Relaxed structures: Zn0.4375Cd0.5625Se/Hg0.1875Cd0.6875Mg0.125S0.875Se0.125 on Zn0.5Cd0.5Se(001)

Each layer is strained to the substrate's lattice, and an alloy is one quasirandom cell.

Bulk Hg0.1875Cd0.6875Mg0.125S0.875Se0.125, strained in its (001) plane (11 Cd, 3 Hg, 2 Mg, 14 S and 2 Se atoms), relaxed in r2SCAN+rVV10:
32
Lattice="8.317 0 0 0 8.317 0 0 0 11.7271" pbc="T T T"
Cd 0.005 0.018 0.699
Mg 0.003 4.155 0.738
Hg 4.155 4.186 0.787
Cd 4.167 8.275 0.78
S 1.997 4.183 2.16
S 6.318 4.165 2.167
S 2.066 8.292 2.194
S 6.262 8.314 2.2
Hg 2.066 2.096 3.625
Cd 6.234 2.091 3.642
Cd 2.077 6.22 3.655
Cd 6.248 6.229 3.662
S 4.155 2.081 5.104
S 8.302 2.092 5.123
S 0.013 6.224 5.119
S 4.152 6.234 5.11
Cd 0.068 8.312 6.538
Cd 4.083 0.003 6.57
Cd 0.015 4.164 6.586
Hg 4.141 4.151 6.626
S 2.059 0.038 8.113
S 2.047 4.117 8.111
S 6.264 4.175 8.058
Se 6.249 8.305 8.062
Mg 1.991 2.08 9.474
Cd 2.057 6.233 9.538
Cd 6.327 2.141 9.563
Cd 6.26 6.18 9.606
Se 4.094 2.063 10.938
S 0.085 2.154 11.026
S 4.143 6.246 10.991
S 0.016 6.176 11.07

A superlattice of the two layers (30 Cd, 5 Hg, 3 Mg, 22 S, 26 Se and 10 Zn atoms), relaxed in r2SCAN:
96
Lattice="8.317 0 0 0 8.317 0 0 0 35.4106" pbc="T T T"
Cd 4.134 0.014 0.629
Zn 0.023 0.02 0.676
Zn 0.022 4.135 0.692
Cd 4.13 4.14 0.716
Se 1.981 0.096 2.15
Se 6.355 4.158 2.121
Se 6.334 8.316 2.063
Se 1.954 4.052 2.211
Zn 2.008 2.047 3.64
Cd 6.281 2.054 3.694
Cd 2.025 6.256 3.668
Cd 6.301 6.262 3.691
Se 4.018 2.07 5.052
Se 0.122 1.955 5.209
Se 4.156 6.232 5.206
Se 0.01 6.349 5.359
Zn 0.036 0.038 6.75
Cd 0.034 4.105 6.721
Cd 4.092 4.098 6.741
Cd 4.102 0.044 6.751
Se 6.349 0.122 8.157
Se 1.948 0.001 8.291
Se 6.237 4.042 8.267
Se 2.048 4.158 8.4
Zn 2.018 2.051 9.676
Zn 6.308 2.052 9.669
Zn 2.007 6.266 9.681
Cd 6.306 6.272 9.675
Se 4.16 2.032 10.892
Se 4.039 6.269 11.022
Se 0.005 2.069 11.12
Se 0.119 6.244 11.25
Zn 0.035 0.04 12.549
Zn 0.033 4.116 12.535
Cd 4.097 4.105 12.504
Cd 4.097 0.043 12.603
Se 6.33 4.15 13.904
Se 6.353 0.007 13.953
Se 1.937 0.129 14.109
Se 1.962 4.033 14.059
Cd 2.007 6.222 15.536
Cd 6.312 6.22 15.521
Zn 1.998 2.1 15.578
Cd 6.285 2.096 15.55
Se 4.044 2.067 16.948
Se 4.167 6.265 17.036
Se 0.088 2.152 17.115
Se 8.307 6.172 17.217
Cd 4.148 0.037 18.636
Hg 4.166 4.139 18.618
Cd 0.002 0.033 18.68
Mg -0.001 4.133 18.723
S 6.217 0.018 20.117
S 6.285 4.142 20.09
S 2.035 4.168 20.068
S 2.092 8.306 20.121
Hg 2.078 2.102 21.569
Cd 6.228 2.088 21.595
Cd 2.096 6.215 21.562
Cd 6.228 6.232 21.564
S 0.012 6.226 23.012
S 4.153 6.232 23.042
S 4.155 2.085 23.056
S 8.308 2.095 23.055
Cd 0.022 4.178 24.511
Cd 0.074 8.302 24.462
Cd 4.085 8.315 24.505
Hg 4.147 4.158 24.573
S 2.063 0.046 26.046
S 2.05 4.12 26.047
S 6.274 4.179 25.991
Se 6.255 8.304 25.989
Mg 2.013 2.085 27.412
Cd 6.317 2.14 27.492
Cd 2.083 6.24 27.471
Cd 6.253 6.184 27.541
S 0.093 2.149 28.931
Se 4.099 2.065 28.9
S 0.027 6.173 28.974
S 4.152 6.246 28.95
Cd 0.015 0.013 30.328
Mg 0.024 4.152 30.346
Hg 4.166 4.187 30.491
Cd 4.179 8.273 30.479
S 1.97 4.193 31.815
S 6.374 4.176 31.807
S 2.047 8.287 31.853
S 6.305 8.301 31.863
Hg 1.993 2.095 33.273
Cd 6.317 2.1 33.272
Cd 2.008 6.227 33.328
Cd 6.342 6.22 33.338
S 4.173 2.105 34.617
S 4.165 6.209 34.654
S 8.305 2.084 34.879
S 0.031 6.23 34.928
